Relaxed crystal structures

Pr2Rh5B4 (Fmmm), relaxed in r2SCAN:
{"group": "Fmmm", "cell": {"a": 5.499, "b": 9.979, "c": 11.302}, "sites": [["Pr", "8i", 0, 0, 0.3565], ["Rh", "4a", 0, 0, 0], ["Rh", "8e", 0.25, 0.25, 0], ["Rh", "8f", 0.25, 0.25, 0.25], ["B", "16m", 0, 0.1613, 0.1303]]}

Ba2Rh5Sn4 (Fmmm), relaxed in r2SCAN:
{"group": "Fmmm", "cell": {"a": 6.123, "b": 10.71, "c": 15.429}, "sites": [["Ba", "8i", 0, 0, 0.3734], ["Rh", "4a", 0, 0, 0], ["Rh", "8e", 0.25, 0.25, 0], ["Rh", "8f", 0.25, 0.25, 0.25], ["Sn", "16m", 0, 0.1636, 0.1276]]}

Pr2Rh5Sn4 (Fmmm), relaxed in r2SCAN:
{"group": "Fmmm", "cell": {"a": 5.915, "b": 10.065, "c": 15.759}, "sites": [["Pr", "8i", 0, 0, 0.3782], ["Rh", "4a", 0, 0, 0], ["Rh", "8e", 0.25, 0.25, 0], ["Rh", "8f", 0.25, 0.25, 0.25], ["Sn", "16m", 0, 0.1599, 0.1294]]}
